Relaxed surfaces of Sc3Ga5O12 (Ia-3d)

Miller indices refer to the conventional cell with roughly a = 12.1 Å. A slab's termination, or an adsorbate's site, needn't be the most stable one. Unless it was free, the lattice is the bulk crystal's, which may come from another functional.

A (100) slab (40 Ga, 96 O and 24 Sc atoms), relaxed in r2SCAN with the first 60 atoms held:
160
Lattice="11.9497 0 0 0 11.9497 0 0 0 26.8497" pbc="T T F"
O 11.237 1.815 11.642
O 0.712 4.16 11.642
O 6.687 7.79 11.642
O 5.263 10.135 11.642
Ga 0 0 11.931
Ga 5.975 0 11.931
Ga 2.987 1.494 11.931
Sc 8.962 1.494 11.931
Sc 2.987 4.481 11.931
Ga 8.962 4.481 11.931
Ga 0 5.975 11.931
Ga 5.975 5.975 11.931
Ga 2.987 7.469 11.931
Sc 8.962 7.469 11.931
Sc 2.987 10.456 11.931
Ga 8.962 10.456 11.931
O 6.687 1.815 12.22
O 5.263 4.16 12.22
O 11.237 7.79 12.22
O 0.712 10.135 12.22
O 4.16 0.289 12.644
O 7.79 5.686 12.644
O 1.815 6.264 12.644
O 10.135 11.66 12.644
O 2.275 2.698 13.104
O 9.675 3.277 13.104
O 3.7 8.673 13.104
O 8.25 9.252 13.104
Sc 0 2.987 13.425
Ga 5.975 2.987 13.425
Ga 0 8.962 13.425
Sc 5.975 8.962 13.425
O 0.289 0.712 13.746
O 11.66 5.263 13.746
O 5.686 6.687 13.746
O 6.264 11.237 13.746
O 8.673 1.173 14.206
O 3.277 4.802 14.206
O 9.252 7.147 14.206
O 2.698 10.777 14.206
O 4.802 2.275 14.629
O 7.147 3.7 14.629
O 1.173 8.25 14.629
O 10.777 9.675 14.629
Ga 1.494 0 14.919
Sc 4.481 0 14.919
Ga 7.469 0 14.919
Sc 10.456 0 14.919
Ga 2.987 2.987 14.919
Ga 8.962 2.987 14.919
Sc 1.494 5.975 14.919
Ga 4.481 5.975 14.919
Sc 7.469 5.975 14.919
Ga 10.456 5.975 14.919
Ga 2.987 8.962 14.919
Ga 8.962 8.962 14.919
O 10.777 2.275 15.208
O 1.173 3.7 15.208
O 7.147 8.25 15.208
O 4.802 9.675 15.208
O 11.655 0.962 7.72
Sc 0 2.987 7.731
O 0.294 5.013 7.72
O 6.269 6.937 7.72
Sc 5.975 8.962 7.731
O 5.68 10.988 7.72
O 3.155 1.111 8.326
O 8.795 4.864 8.326
O 2.82 7.086 8.326
O 9.13 10.839 8.326
O 7.218 2.185 8.634
O 4.732 3.79 8.634
O 10.707 8.16 8.634
O 1.243 9.765 8.634
Ga 10.477 0.06 8.795
Ga 1.472 5.915 8.795
Ga 7.447 6.035 8.795
Ga 4.503 11.889 8.795
Sc 7.497 0.163 9.084
Ga 3.15 2.898 9.061
Ga 8.8 3.077 9.061
Sc 4.453 5.812 9.084
Sc 10.428 6.138 9.084
Ga 2.825 8.873 9.061
Ga 9.125 9.051 9.061
Sc 1.522 11.787 9.084
O 1.267 2.535 9.183
O 10.683 3.44 9.183
O 4.708 8.51 9.183
O 7.241 9.415 9.183
O 9.289 1.182 9.695
O 2.66 4.793 9.695
O 8.635 7.157 9.695
O 3.315 10.767 9.695
O 5.659 0.674 10.055
O 6.291 5.301 10.055
O 0.316 6.649 10.055
O 11.634 11.275 10.055
Sc 5.975 2.987 10.179
Sc 0 8.962 10.179
Ga 0 2.987 10.462
Ga 5.975 8.962 10.462
O 3.756 2.685 10.817
O 8.194 3.29 10.817
O 2.219 8.66 10.817
O 9.731 9.265 10.817
O 1.792 0.324 11.19
O 10.158 5.65 11.19
O 4.183 6.299 11.19
O 7.766 11.625 11.19
O 2.833 1.056 15.691
O 9.117 4.919 15.691
O 3.142 7.031 15.691
O 8.808 10.894 15.691
O 6.156 0.508 16.059
O 5.794 5.467 16.059
O 11.769 6.483 16.059
O 0.181 11.442 16.059
Sc 5.975 2.987 16.415
Sc 0 8.962 16.415
Ga 0 2.987 16.519
Ga 5.975 8.962 16.519
O 8.23 2.657 16.771
O 3.72 3.318 16.771
O 9.695 8.632 16.771
O 2.255 9.293 16.771
O 1.012 1.922 17.576
O 10.938 4.053 17.576
O 4.963 7.897 17.576
O 6.987 10.028 17.576
Ga 0.177 0.226 17.86
O 10.224 0.563 17.885
Sc 3.197 1.407 17.917
Sc 8.753 4.568 17.917
O 1.725 5.412 17.885
Ga 11.772 5.749 17.86
Ga 5.798 6.201 17.86
O 7.7 6.537 17.885
Sc 2.778 7.382 17.917
Sc 9.172 10.543 17.917
O 4.25 11.387 17.885
Ga 6.152 11.724 17.86
O 5.601 1.64 18.089
O 6.348 4.335 18.089
O 0.374 7.615 18.089
O 11.576 10.31 18.089
Ga 8.691 1.612 18.296
Ga 3.259 4.363 18.296
Ga 9.234 7.587 18.296
Ga 2.716 10.337 18.296
O 7.84 0.045 18.678
O 4.11 5.93 18.678
O 10.084 6.02 18.678
O 1.865 11.905 18.678
Ga 5.975 2.987 19.259
Ga 0 8.962 19.259
O 3.95 3.023 19.417
O 7.999 2.952 19.417
O 9.925 8.927 19.417
O 2.024 8.997 19.417

A (110) slab (40 Ga, 96 O and 24 Sc atoms), relaxed in r2SCAN with the first 84 atoms held:
160
Lattice="10.3488 0 0 -3.4496 9.7569 0 0 0 31.7995" pbc="T T F"
Ga 1.725 2.439 11.675
Ga 6.899 2.439 11.675
Ga 0 7.318 11.675
Ga 5.174 7.318 11.675
O 1.255 0.548 11.974
O 0.47 9.208 11.974
O 7.703 4.094 12.383
O 4.371 5.663 12.383
O 5.273 3.235 12.454
O 6.801 6.522 12.454
Sc 9.486 0.61 12.731
Ga -0.862 4.269 12.731
Ga 2.587 5.488 12.731
Sc 2.587 9.147 12.731
O 0.099 2.717 12.754
O 1.626 7.04 12.754
O 7.369 1.235 13.163
O 4.705 8.522 13.163
O 2.528 2.225 13.462
O -0.804 7.532 13.462
Sc 2.587 0 13.787
Ga 4.312 2.439 13.787
Sc 6.037 4.878 13.787
Ga -2.587 7.318 13.787
O 4.705 0.686 14.113
O -2.98 9.071 14.113
O -0.433 4.837 14.412
O 2.158 4.92 14.412
O 9.545 1.441 14.821
Ga 7.762 1.829 14.844
Sc 0.862 3.049 14.844
Sc 0.862 6.708 14.844
Ga 4.312 7.928 14.844
O 2.528 8.316 14.821
O 4.742 3.61 15.12
O 7.332 6.146 15.12
O 7.332 3.569 15.191
O 4.742 6.188 15.191
O 1.626 1.073 15.601
O 0.099 8.684 15.601
Ga 0 0 15.9
Ga 5.174 0 15.9
Ga -1.725 4.878 15.9
Ga 3.45 4.878 15.9
O 6.801 1.073 16.199
O 5.273 8.684 16.199
O 2.158 3.569 16.608
O -0.433 6.188 16.608
O -0.433 3.61 16.679
O 2.158 6.146 16.679
O 4.371 1.441 16.978
Ga 2.587 1.829 16.956
Sc 6.037 3.049 16.956
Sc 6.037 6.708 16.956
Ga -0.862 7.928 16.956
O -2.646 8.316 16.978
O 4.742 4.837 17.388
O 7.332 4.92 17.388
O 9.879 0.686 17.687
O 2.194 9.071 17.687
Sc 7.762 0 18.012
Ga -0.862 2.439 18.012
Sc 0.862 4.878 18.012
Ga 2.587 7.318 18.012
O 7.703 2.225 18.338
O 4.371 7.532 18.338
O 2.194 1.235 18.637
O -0.47 8.522 18.637
O 5.273 2.717 19.046
O 6.801 7.04 19.046
Sc 4.312 0.61 19.068
Ga 4.312 4.269 19.068
Ga 7.762 5.488 19.068
Sc -2.587 9.147 19.068
O 0.099 3.235 19.345
O 1.626 6.522 19.345
O 2.528 4.094 19.416
O -0.804 5.663 19.416
O 6.43 0.548 19.825
O 5.644 9.208 19.825
Ga 1.725 2.439 20.125
Ga 6.899 2.439 20.125
Ga 0 7.318 20.125
Ga 5.174 7.318 20.125
O 6.174 2.004 7.146
O -1.161 6.897 7.375
O 6.497 5.079 7.613
Ga 8.272 5.471 7.742
Ga 5.786 0.522 7.966
O 1.539 3.943 8.053
O 5.945 8.026 8.228
O 3.222 8.778 8.241
O 8.791 1.308 8.324
Ga 5.958 3.373 8.296
Ga 5.312 6.399 8.48
Sc 2.357 2.325 8.688
O 4.198 3.372 8.729
Sc -0.636 8.249 8.683
O 4.172 0.171 8.754
O 3.578 5.938 8.928
O 1.647 0.167 8.98
O -1.332 4.447 9.078
Sc 5.002 9.398 9.24
Ga 9.279 2.515 9.527
Ga 2.701 7.443 9.456
Sc 0.858 4.833 9.583
O 0.91 7.08 9.715
O 0.719 2.726 10.04
O 6.548 3.587 10.079
O 5.818 6.033 10.253
O -1.586 7.594 10.439
Ga -2.505 9.232 10.521
Ga 4.273 0.666 10.607
Sc 4.377 4.237 10.602
O 3.265 2.166 10.656
Sc 7.666 5.424 10.808
O 3.592 8.112 10.903
O 6.009 0.853 11.006
O 6.105 8.941 10.996
O 8.604 1.776 11.056
O 2.257 4.432 11.244
O -0.505 5.465 11.399
O 4.67 5.465 20.4
O 7.432 4.432 20.555
O 3.43 1.776 20.744
O 0.834 0.853 20.794
O 0.931 8.941 20.803
O -1.582 8.112 20.897
Sc 2.492 5.424 20.991
O 8.439 2.166 21.143
Ga 9.447 0.666 21.193
Sc -0.797 4.237 21.198
Ga 2.67 9.232 21.278
O 3.588 7.594 21.361
O 0.643 6.033 21.546
O 1.374 3.587 21.72
O 5.894 2.726 21.76
O 6.085 7.08 22.085
Sc 6.032 4.833 22.217
Ga 4.105 2.515 22.272
Ga -2.473 7.443 22.344
Sc -0.173 9.398 22.56
O 3.842 4.447 22.721
O 6.822 0.167 22.82
O -1.597 5.938 22.872
O 9.347 0.171 23.045
Sc 7.532 2.325 23.112
O -0.976 3.372 23.071
Sc 4.539 8.249 23.116
Ga 0.138 6.399 23.319
O 3.616 1.308 23.475
Ga 0.784 3.373 23.504
O 0.771 8.026 23.572
O -1.953 8.778 23.559
O 6.713 3.943 23.746
Ga 0.611 0.522 23.834
Ga 3.097 5.471 24.057
O 1.322 5.079 24.187
O 4.013 6.897 24.425
O 0.999 2.004 24.654

A (100) slab (40 Ga, 96 O and 24 Sc atoms), relaxed in r2SCAN with the first 64 atoms held:
160
Lattice="11.9497 0 0 0 11.9497 0 0 0 26.5286" pbc="T T F"
O 8.673 1.173 11.219
O 3.277 4.802 11.219
O 9.252 7.147 11.219
O 2.698 10.777 11.219
O 4.802 2.275 11.642
O 7.147 3.7 11.642
O 1.173 8.25 11.642
O 10.777 9.675 11.642
Ga 1.494 0 11.931
Sc 4.481 0 11.931
Ga 7.469 0 11.931
Sc 10.456 0 11.931
Ga 2.987 2.987 11.931
Ga 8.962 2.987 11.931
Sc 1.494 5.975 11.931
Ga 4.481 5.975 11.931
Sc 7.469 5.975 11.931
Ga 10.456 5.975 11.931
Ga 2.987 8.962 11.931
Ga 8.962 8.962 11.931
O 10.777 2.275 12.22
O 1.173 3.7 12.22
O 7.147 8.25 12.22
O 4.802 9.675 12.22
O 2.698 1.173 12.644
O 9.252 4.802 12.644
O 3.277 7.147 12.644
O 8.673 10.777 12.644
O 6.264 0.712 13.104
O 5.686 5.263 13.104
O 11.66 6.687 13.104
O 0.289 11.237 13.104
Ga 0 2.987 13.425
Sc 5.975 2.987 13.425
Sc 0 8.962 13.425
Ga 5.975 8.962 13.425
O 8.25 2.698 13.746
O 3.7 3.277 13.746
O 9.675 8.673 13.746
O 2.275 9.252 13.746
O 10.135 0.289 14.206
O 1.815 5.686 14.206
O 7.79 6.264 14.206
O 4.16 11.66 14.206
O 0.712 1.815 14.629
O 11.237 4.16 14.629
O 5.263 7.79 14.629
O 6.687 10.135 14.629
Ga 0 0 14.919
Ga 5.975 0 14.919
Sc 2.987 1.494 14.919
Ga 8.962 1.494 14.919
Ga 2.987 4.481 14.919
Sc 8.962 4.481 14.919
Ga 0 5.975 14.919
Ga 5.975 5.975 14.919
Sc 2.987 7.469 14.919
Ga 8.962 7.469 14.919
Ga 2.987 10.456 14.919
Sc 8.962 10.456 14.919
O 5.263 1.815 15.208
O 6.687 4.16 15.208
O 0.712 7.79 15.208
O 11.237 10.135 15.208
Ga 0 2.987 7.042
Ga 5.975 8.962 7.042
O 3.936 2.732 7.725
O 8.014 3.242 7.725
O 2.039 8.707 7.725
O 9.911 9.217 7.725
Sc 5.975 2.987 7.758
Sc 0 8.962 7.758
O 1.834 0.2 8.284
O 10.115 5.775 8.284
O 4.14 6.174 8.284
O 7.809 11.75 8.284
O 11.198 1.818 8.5
O 0.751 4.157 8.5
O 6.726 7.793 8.5
O 5.224 10.131 8.5
Ga 3.035 1.519 8.772
Ga 8.914 4.456 8.772
Ga 2.94 7.494 8.772
Ga 9.01 10.431 8.772
Ga 0.067 0.189 9.033
Ga 11.883 5.786 9.033
Ga 5.908 6.164 9.033
Ga 6.041 11.761 9.033
Sc 9.008 1.476 9.102
Sc 2.942 4.499 9.102
Sc 8.916 7.45 9.102
Sc 3.033 10.474 9.102
O 6.465 1.716 9.2
O 5.484 4.259 9.2
O 11.459 7.691 9.2
O 0.49 10.234 9.2
O 4.178 0.265 9.54
O 7.771 5.71 9.54
O 1.797 6.239 9.54
O 10.153 11.685 9.54
O 2.321 2.692 10.03
O 9.629 3.283 10.03
O 3.654 8.667 10.03
O 8.296 9.258 10.03
Sc 0 2.987 10.457
Ga 5.975 2.987 10.49
Ga 0 8.962 10.49
Sc 5.975 8.962 10.457
O 0.308 0.796 10.772
O 11.642 5.179 10.772
O 5.667 6.771 10.772
O 6.283 11.154 10.772
O 7.852 0.199 15.551
O 4.098 5.776 15.551
O 10.073 6.173 15.551
O 1.877 11.751 15.551
O 9.635 2.758 16.005
O 2.314 3.217 16.005
O 8.289 8.732 16.005
O 3.66 9.192 16.005
Ga 5.975 2.987 16.522
Ga 0 8.962 16.522
O 11.596 0.717 16.677
Sc 0 2.987 16.667
O 0.354 5.257 16.677
O 6.329 6.692 16.677
Sc 5.975 8.962 16.667
O 5.621 11.232 16.677
O 3.473 1.27 17.4
O 8.477 4.705 17.4
O 2.502 7.245 17.4
O 9.448 10.68 17.4
O 7.233 2.112 17.454
O 4.716 3.863 17.454
O 10.691 8.087 17.454
O 1.258 9.838 17.454
Sc 1.562 0.055 17.841
Ga 8.973 2.861 17.816
Ga 2.977 3.113 17.816
Sc 10.388 5.92 17.841
Sc 4.413 6.03 17.841
Ga 8.952 8.836 17.816
Ga 2.998 9.088 17.816
Sc 7.537 11.894 17.841
Ga 10.598 0.033 18.114
O 1.279 2.257 18.12
O 10.671 3.718 18.12
Ga 1.352 5.942 18.114
Ga 7.327 6.008 18.114
O 4.696 8.232 18.12
O 7.253 9.693 18.12
Ga 4.623 11.917 18.114
O 9.206 1.129 18.535
O 2.744 4.846 18.535
O 8.719 7.104 18.535
O 3.231 10.821 18.535
O 6.069 0.303 19.144
O 5.881 5.672 19.144
O 11.856 6.278 19.144
O 0.094 11.646 19.144
